Relaxed structures: amorphous Bi61Ti39 oxide

A learned potential made each cell by melting and quenching, and DFT then relaxed it at 0 K.

A cell of the glass, with its volume free (Bi22O61Ti14), relaxed in r2SCAN+rVV10:
97
Lattice="11.2261 0 0 0 11.2261 0 0 0 11.2261" pbc="T T T"
Ti 3.71 0.656 0.086
Ti 2.598 6.112 0.101
O 11.058 0.415 0.275
O 7.308 7.137 0.257
Ti 3.044 9.024 0.255
Bi 8.095 4.848 0.446
Bi 10.858 7.548 0.638
Bi 7.032 1.212 0.745
O 4.774 8.718 0.707
Ti 6.583 8.692 0.793
Bi 10.839 2.608 1.063
O 2.405 4.609 1.208
O 7.413 10.342 1.195
O 2.737 10.665 1.268
O 2.501 7.409 1.389
Ti 0.896 10.706 1.525
O 4.457 1.532 1.604
Bi 4.73 3.64 1.595
O 9.146 1.688 1.975
O 9.691 4.46 2.001
O 6.692 3.6 2.466
O 0.565 9.191 2.599
O 6.579 8.257 2.748
O 0.753 0.728 2.76
O 0.614 6.337 2.832
O 9.129 7.195 2.872
Bi 8.931 10.728 2.904
Ti 2.025 4.908 3.01
O 7.217 0.792 3.342
O 3.693 3.934 3.408
Ti 1.775 7.913 3.442
O 3.379 8.711 3.533
Bi 5.039 7.043 3.718
Bi 8.157 2.69 3.765
O 0.948 3.75 3.778
Bi 10.155 5.557 3.828
O 2.687 6.217 4.206
Ti 8.006 7.813 4.189
Bi 5.411 10.892 4.324
Bi 2.791 2.225 4.585
O 7.903 9.659 4.569
O 9.738 0.65 4.694
O 6.916 6.49 4.801
O 4.987 1.798 4.96
Bi 0.458 10.825 4.956
O 1.458 8.368 5.204
O 3.261 10.758 5.389
O 9.368 7.427 5.546
O 4.861 8.224 5.514
Ti 3.197 9.01 5.712
O 7.661 2.083 5.88
O 1.059 1.311 6.117
O 2.81 3.5 6.249
O 6.072 11.085 6.305
Bi 2.269 5.523 6.488
O 10.453 9.872 6.494
Bi 8.484 11.131 6.503
Ti 5.95 1.911 6.576
Bi 10.666 2.833 6.66
O 0.178 5.019 6.694
Bi 7.692 5.348 7.124
Ti 9.981 8.176 7.144
O 6.069 3.699 7.321
O 2.99 8.864 7.573
O 9.671 1.267 8.029
O 4.569 1.569 7.954
O 8.957 3.836 8.104
O 3.849 5.366 8.118
O 8.607 8.99 8.103
O 7.052 1.126 8.25
Bi 2.115 1.368 8.215
O 9.289 6.632 8.176
O 0.354 8.04 8.256
O 0.619 2.894 8.452
O 1.047 10.724 8.715
Bi 5.56 10.706 8.729
O 6.858 6.221 8.887
Ti 1.714 9.01 8.915
Bi 4.769 7.055 9.046
Ti 8.31 2.234 9.147
Bi 4.897 3.52 9.104
Bi 10.698 5.055 9.123
Ti 8.205 7.714 9.671
Bi 10.163 10.72 9.708
O 2.797 7.737 10.035
O 6.739 8.996 9.98
O 6.933 3.193 10.123
O 3.439 10.266 10.083
O 8.527 0.892 10.422
O 2.808 1.868 10.446
O 5.446 0.583 10.567
O 9.604 3.384 10.645
O 9.394 6.187 10.607
O 4.353 5.743 10.744
O 0.875 6.063 10.706
O 9.44 8.752 10.662
O 0.998 9.208 11.049

A cell of the glass, with its volume free (Bi22O61Ti14), relaxed in r2SCAN+rVV10:
97
Lattice="11.4571 0 0 0 11.4571 0 0 0 11.4571" pbc="T T T"
O 2.761 6.009 0.698
Bi 7.866 1.738 1.019
O 2.838 2.63 1.028
O 5.309 5.276 1.093
O 6.228 7.789 1.061
O 3.91 8.986 1.124
O 7.407 3.754 1.248
Ti 4.411 6.888 1.17
Ti 8.02 7.654 1.305
Bi 1.405 4.365 1.365
O 4.766 0.74 1.483
Bi 5.741 10.095 1.636
O 8.447 9.244 2.087
O 9.623 1.502 2.262
O 10.756 4.304 2.304
O 8.361 6.219 2.299
Bi 3.673 2.013 2.991
O 4.083 6.898 2.968
O 2.82 0.029 3.241
O 2.38 4.543 3.203
Bi 6.815 4.694 3.223
O 0.317 7.124 3.256
Ti 10.253 2.754 3.369
O 0.678 2.136 3.548
O 7.118 0.148 3.601
O 5.117 9.441 3.643
O 5.951 2.622 3.725
O 8.684 3.75 3.826
Bi 0.735 11.268 3.829
Bi 10.091 5.701 3.946
Bi 8.945 10.379 3.872
Ti 3.167 5.885 4.157
Ti 3.741 10.249 4.429
O 2.007 9.431 4.466
Ti 0.67 8.013 4.722
Ti 6.38 1.243 4.8
O 10.888 9.438 4.889
O 4.717 0.449 5
O 11.248 4.114 4.966
O 10.067 1.628 5.062
O 4.458 5.115 5.112
O 7.451 6.029 5.131
O 7.95 9.182 5.296
O 2.223 6.891 5.412
Ti 0.711 2.605 5.512
O 1.19 0.659 5.692
Bi 6.062 8.219 5.71
O 10.973 7.073 5.98
O 2.361 3.09 6.116
O 4.108 9.458 6.09
O 7.541 1.426 6.31
Ti 9.402 2.156 6.651
Ti 7.803 5.382 6.747
O 8.84 3.863 6.8
Bi 3.278 1.181 6.926
O 4.95 2.639 6.929
Bi 9.622 8.549 7.082
O 11.228 2.634 7.212
Bi 4.031 4.624 7.175
Bi 2.835 8.232 7.35
O 4.49 6.975 7.494
O 6.23 5.064 7.592
O 8.416 6.826 7.624
Bi 0.026 5.569 7.773
O 6.395 8.991 7.75
Bi 6.57 2 8.341
O 4.929 0.549 8.438
O 9.492 1.331 8.456
O 10.999 7.483 8.611
O 2.026 5.918 8.742
O 3.816 9.6 8.796
Ti 5.67 10.306 8.809
O 2.076 1.45 8.877
O 7.244 11.371 8.908
O 9.745 9.616 9.142
Bi 5.941 6.67 9.2
Bi 1.347 10.934 9.216
O 10.311 4.577 9.349
Bi 11.14 2.463 9.452
O 4.832 4.832 9.835
Bi 9.074 11.336 10.056
O 1.853 8.449 10.243
O 7.399 5.054 10.329
O 11.266 0.3 10.374
Ti 2.137 6.634 10.441
O 4.13 7.365 10.58
Bi 10.85 8.212 10.624
O 5.428 10.061 10.656
O 5.956 2.4 10.801
Ti 3.629 9.256 10.762
O 2.604 10.881 10.941
Bi 3.87 1.361 11.034
O 9.236 2.555 10.992
Ti 5.974 4.237 11.134
O 0.439 6.281 11.056
O 8.941 7.332 11.203
Bi 9.316 4.813 11.305

A cell of the glass, with its volume free (Bi22O61Ti14), relaxed in r2SCAN+rVV10:
97
Lattice="11.1663 0 0 0 11.1663 0 0 0 11.1663" pbc="T T T"
O 0.075 1.96 0.128
Bi 1.639 0.412 0.17
O 2.298 5.191 0.279
O 5.661 8.492 0.408
O 8.971 3.949 0.629
O 11.165 10.23 0.928
O 0.843 7.335 0.987
Ti 7.381 8.027 1.236
Bi 4.75 5.01 1.307
O 8.04 9.783 1.337
Ti 9.988 2.619 1.381
O 9 1.11 1.543
O 6.48 3.268 1.52
O 6.552 6.199 1.512
O 3.614 7.027 1.518
O 0.419 3.982 1.617
Ti 0.68 8.846 1.979
O 4.512 10.302 2.048
Bi 5.791 1.2 2.106
Bi 9.615 5.459 2.448
Ti 4.332 8.541 2.428
Bi 1.753 5.491 2.574
O 3.083 3.764 2.682
O 8.385 7.353 2.735
O 2.323 9.013 2.74
O 6.166 8.339 3.054
O 9.764 3.148 3.16
O 10.764 8.447 3.341
Ti 6.831 6.362 3.429
O 5.05 5.6 3.485
Bi 8.829 10.531 3.464
O 4.575 1.912 3.645
O 7.153 0.818 3.672
O 8.025 4.998 3.853
O 0.741 11.101 3.897
O 11.021 5.449 4.209
O 4.143 8.277 4.366
Ti 3.135 3.136 4.453
O 1.182 2.711 4.617
Bi 8.411 2.794 4.701
Bi 2.559 9.903 4.778
O 9.565 0.965 4.879
Ti 0.232 1.141 5.039
O 2.335 4.886 4.958
Ti 6.014 8.795 5.062
O 7.734 9.486 5.13
O 6.521 6.839 5.225
Bi 10.663 7.615 5.353
Bi 4.347 5.962 5.53
O 5.119 10.467 5.483
O 4.552 3.782 5.626
Ti 0.514 4.328 5.642
O 3.29 1.544 5.741
Bi 5.465 1.499 5.651
O 1.447 8.311 5.748
O 10.019 3.439 6.091
O 10.266 9.512 6.504
O 0.753 0.553 6.712
Bi 7.77 5.36 6.942
O 0.326 5.815 6.863
O 5.654 8.46 6.868
O 1.322 3.4 7.237
O 2.966 10.26 7.284
Ti 4.737 10.032 7.41
Bi 8.398 9.616 7.476
O 6.707 2.901 7.732
O 5.745 5.607 7.703
O 8.465 0.718 7.791
Bi 2.36 1.497 7.755
O 8.471 7.199 7.805
O 5.417 0.502 7.941
Bi 0.798 9.513 8.059
Bi 1.834 5.434 8.334
Bi 10.037 2.921 8.49
O 8.897 4.693 8.683
Bi 5.087 3.745 8.787
Ti 7.087 1.241 8.863
O 4.8 9.157 9.071
O 9.9 9.123 9.193
O 1.068 0.166 9.34
Bi 5.832 7.24 9.434
O 1.263 7.251 9.391
O 0.414 4.346 9.607
Bi 9.789 6.901 9.553
O 3.901 6.548 9.913
O 8.426 2.165 9.992
O 7.04 10.84 9.993
O 5.937 2.221 10.234
O 6.286 4.803 10.287
O 2.58 2.487 10.573
Bi 4.925 10.341 10.812
Ti 2.482 7.364 10.934
O 8.239 7.476 10.918
Ti 7.259 3.411 11.031
O 2.762 9.119 11.002
Bi 9.156 10.848 10.974
Ti 1.345 3.672 11.096

A cell of the glass, with its volume free (Bi22O61Ti14), relaxed in r2SCAN+rVV10:
97
Lattice="11.2845 0 0 0 11.2845 0 0 0 11.2845" pbc="T T T"
O 10.106 3.724 0.076
O 9.632 6.409 0.107
O 6.95 7.063 0.175
Ti 11.149 8.136 0.409
O 1.449 4.165 0.609
Ti 5.181 7.354 0.629
O 7.308 10.892 0.56
O 4.704 11.279 0.591
Ti 11.062 5.151 0.675
Bi 2.934 9.824 0.659
O 4.115 5.886 0.934
O 9.492 8.834 0.971
Bi 8.267 2.538 1.123
Bi 4.002 1.97 1.194
O 2.409 0.506 1.676
O 7.859 4.546 1.791
Bi 8.246 6.802 1.942
O 5.013 8.661 1.892
O 0.66 7.921 2.021
Bi 6.207 10.575 2.438
O 11.206 11.037 2.406
O 10.848 5.41 2.483
Bi 2.481 5.775 2.496
O 6.632 2.077 2.591
Bi 5.787 4.365 2.649
O 9.507 1.955 2.775
O 6.163 6.494 2.752
Ti 1.339 0.667 3.167
O 1.449 2.491 3.28
O 3.508 4.112 3.386
O 7.119 8.816 3.454
Ti 9.899 0.188 3.562
Ti 5.387 7.817 3.924
O 8.002 11.248 3.919
O 3.764 6.859 3.961
Bi 10.914 7.202 3.976
Bi 10.771 3.336 4.149
O 4.675 1.315 4.329
O 4.448 9.464 4.267
O 8.897 6.292 4.48
O 2.316 11.245 4.5
O 10.064 9.795 4.643
O 10.995 1.039 4.697
O 6.506 4.259 4.703
O 1.264 5.923 4.69
Bi 6.797 1.758 4.829
Bi 2.884 2.925 5.051
Ti 4.113 10.95 5.182
Bi 7.913 9.587 5.394
Ti 7.986 5.121 5.49
O 6.052 7.523 5.599
O 6.062 10.941 5.699
O 9.125 3.745 5.763
O 0.875 3.287 5.931
Bi 2.766 6.658 6.028
Bi 0.441 10.008 6.105
O 3.648 4.751 6.198
O 11.116 7.879 6.448
O 8.14 0.211 6.897
O 3.537 10.773 6.903
O 7.489 5.765 7.116
O 5.681 1.802 7.2
Ti 6.451 7.464 7.529
Ti 6.3 0.15 7.592
Bi 10.899 3.945 7.622
Bi 5.284 4.293 7.559
O 10.529 10.635 7.686
O 6.07 9.303 7.773
O 1.544 6.235 8.062
O 5.042 6.532 8.135
Ti 0.098 7.43 8.228
O 1.339 9.081 8.216
Ti 9.267 0.602 8.4
O 9.715 2.303 8.446
O 10.148 6.039 8.52
Bi 3.803 9.194 8.551
Bi 3.116 1.365 8.726
O 3.838 3.674 8.898
O 7.784 7.627 8.875
O 5.004 0.039 9.146
O 0.911 0.839 9.106
O 7.485 0.413 9.242
O 1.008 3.617 9.315
Ti 0.504 10.31 9.435
O 10.571 8.526 9.611
Bi 8.379 5.801 9.7
O 2.68 10.544 9.867
Bi 2.444 5.162 9.967
O 9.952 11.11 10.051
Bi 8.543 9.436 10.43
Ti 6.131 0.521 10.611
O 4.294 8.316 10.631
O 2.836 2.049 10.743
Bi 0.583 2.217 10.921
O 0.796 6.532 10.986
O 5.929 2.206 11.056
O 0.778 9.703 11.223

A cell of the glass, with its volume free (Bi22O61Ti14), relaxed in r2SCAN+rVV10:
97
Lattice="11.219 0 0 0 11.219 0 0 0 11.219" pbc="T T T"
O 6.192 7.619 0
Bi 9.539 4.737 0.254
Ti 10.583 9.909 0.257
Ti 0.557 1.425 0.381
Ti 2.755 9.6 0.396
O 10.026 2.217 0.509
O 3.048 7.619 0.537
Bi 3.178 4.629 0.744
O 8.87 9.229 0.651
O 0.592 6.423 0.929
O 4.499 2.843 0.963
O 4.659 9.776 1.004
Ti 7.846 7.755 1.098
Ti 4.889 7.569 1.447
O 10.932 10.972 1.64
O 4.829 5.819 1.71
Bi 8.443 1.143 1.796
O 1.504 1.745 1.901
Bi 3.899 1.033 1.959
O 8.768 6.412 2.006
O 2.237 10.003 1.979
O 6.535 8.139 2.371
O 8.067 3.172 2.466
O 6.076 1.285 2.579
Bi 1.523 7.534 2.624
Bi 5.911 3.37 3.08
O 3.971 7.98 3.19
Bi 0.671 0.5 3.506
O 2.423 5.73 3.45
O 10.005 1.491 3.552
O 3.785 2.447 3.597
O 10.394 4.558 3.704
Ti 9.374 6.253 3.705
Bi 5.026 9.6 4.01
O 11.174 6.977 4.084
O 8.944 7.915 4.475
Bi 9.049 3.152 4.585
O 0.372 9.565 4.628
O 3.112 10.466 4.629
O 8.031 5.442 4.671
Bi 4.145 6.155 4.756
Bi 0.956 4.806 5.122
O 1.323 2.47 5.203
O 6.189 2.877 5.239
Ti 10.545 8.288 5.466
O 5.387 8.289 5.644
Bi 3.448 2.164 5.652
O 3.392 4.262 5.845
Ti 1.868 9.986 5.95
Bi 7.36 7.033 6.158
O 2.847 7.007 6.285
O 9.79 0.963 6.362
O 10.58 3.639 6.358
O 10.649 6.476 6.483
O 1.314 0.331 6.565
Bi 7.943 11.203 6.638
Ti 0.096 1.843 6.692
O 9.247 9.073 6.71
O 5.952 5.436 6.816
Ti 6.649 3.502 6.887
O 0.764 8.642 6.866
O 3.269 9.901 7.208
O 8.328 4.191 7.312
O 7.32 1.807 7.61
O 1.125 5.061 7.665
Ti 9.892 5.055 7.662
Ti 1.128 6.987 7.654
Bi 4.234 8.192 7.874
O 5.243 3.239 8.058
Bi 3.756 4.822 8.113
O 8.652 6.497 8.09
O 0.192 2.088 8.449
O 2.624 2.989 8.405
O 6.93 8.379 8.626
O 8.339 10.812 8.65
Bi 9.098 8.612 8.812
O 2.434 7.455 8.902
Bi 2.985 0.363 8.965
Ti 1.077 3.711 9.168
O 0.01 7.036 9.186
O 10.371 4.375 9.349
Bi 9.004 1.545 9.467
Bi 6.87 6.153 9.565
O 3.953 9.617 9.693
O 4.833 0.799 9.954
O 1.881 5.224 10.128
O 10.558 0.043 10.315
Bi 5.828 2.789 10.295
O 4.547 4.735 10.3
Ti 1.284 6.999 10.542
Bi 5.95 10.164 10.468
O 7.709 4.198 10.556
O 1.308 2.842 10.802
O 8.557 6.748 10.762
O 2.098 0.138 10.925
O 7.478 1.114 10.977
O 0.863 8.904 11.054

A cell of the glass, with its volume free (Bi22O61Ti14), relaxed in r2SCAN+rVV10:
97
Lattice="11.337 0 0 0 11.337 0 0 0 11.337" pbc="T T T"
Bi 8.575 1.825 0.123
O 4.213 6.361 0.141
O 6.912 3.201 0.461
O 2.353 1.003 0.72
Bi 0.601 2.249 0.707
Bi 10.479 5.678 0.736
O 9.091 7.885 0.8
Ti 3.123 5.116 0.854
Bi 2.662 9.868 1.014
O 4.423 3.859 1.131
O 1.236 6.025 1.125
O 8.714 10.684 1.089
O 0.774 9.004 1.428
Bi 6.439 10.684 1.64
O 4.812 1.047 1.777
O 10.404 3.789 1.823
O 10.888 0.899 2.091
O 6.845 8.042 2.052
O 1.953 3.084 2.169
O 3.33 8.167 2.165
Ti 3.177 1.367 2.482
Bi 6.118 3.334 2.58
O 7.836 0.897 2.75
O 3.13 5.58 2.802
O 10.236 6.722 2.786
Bi 1.366 7.36 2.817
Ti 8.808 7.847 2.754
Ti 9.488 0.008 2.86
O 2.681 10.935 2.88
O 6.462 5.352 3.186
Bi 5.161 7.318 3.253
O 9.502 9.448 3.288
O 4.075 2.823 3.679
Ti 2.552 4.118 3.693
O 5.304 9.435 3.833
Bi 10.418 3.307 3.938
O 8.2 3.367 4.101
O 0.939 4.629 4.306
O 7.974 7.456 4.42
O 2.161 1.602 4.473
O 9.648 0.483 4.65
O 5.159 0.741 4.941
Bi 1.323 11.051 4.869
Bi 7.561 1.311 5.121
O 9.852 5.072 5.069
Bi 7.642 5.25 5.204
Ti 5.21 10.31 5.336
O 3.391 4.427 5.42
O 2.868 7.283 5.426
Bi 8.832 9.142 5.684
O 3.169 10.267 5.692
O 7.091 10.444 5.67
Bi 3.945 2.274 5.838
Bi 0.112 5.941 6.151
O 5.422 6.302 6.28
O 6.018 3.091 6.364
Ti 3.523 5.985 6.413
O 0.995 8.749 6.557
O 9.828 7.201 6.885
Ti 2.892 8.798 6.881
O 1.066 0.274 7.006
O 4.979 9.289 6.977
O 8.161 1.562 7.253
Ti 5.817 7.695 7.444
O 7.605 8.219 7.368
O 8.119 4.406 7.525
O 10.013 10.244 7.529
O 10.982 4.473 7.702
O 2.286 5.12 7.773
O 3.703 7.326 7.836
Ti 6.882 2.898 7.959
Bi 10.125 1.02 8.125
Ti 0.361 9.571 8.099
Ti 9.208 7.686 8.54
O 2.344 9.579 8.471
Bi 2.274 0.519 8.749
O 5.959 1.435 8.759
Ti 9.415 4.488 8.793
O 1.267 2.45 8.935
Ti 1.191 4.207 9.049
O 5.952 7.102 9.131
O 10.94 8.253 9.143
O 5.776 3.94 9.269
Bi 6.976 10.75 9.305
Bi 4.322 5.619 9.422
O 8.713 2.958 9.544
O 8.967 6.167 9.491
O 0.463 11.056 9.508
O 8.992 0.239 9.813
O 8.401 8.874 9.837
O 11.048 4.437 10.201
O 2.468 4.423 10.536
Bi 5.169 2.368 10.762
O 6.063 9.499 11.029
O 6.728 0.676 11.145
Bi 7.018 7.571 11.176
Bi 10.101 9.599 11.19
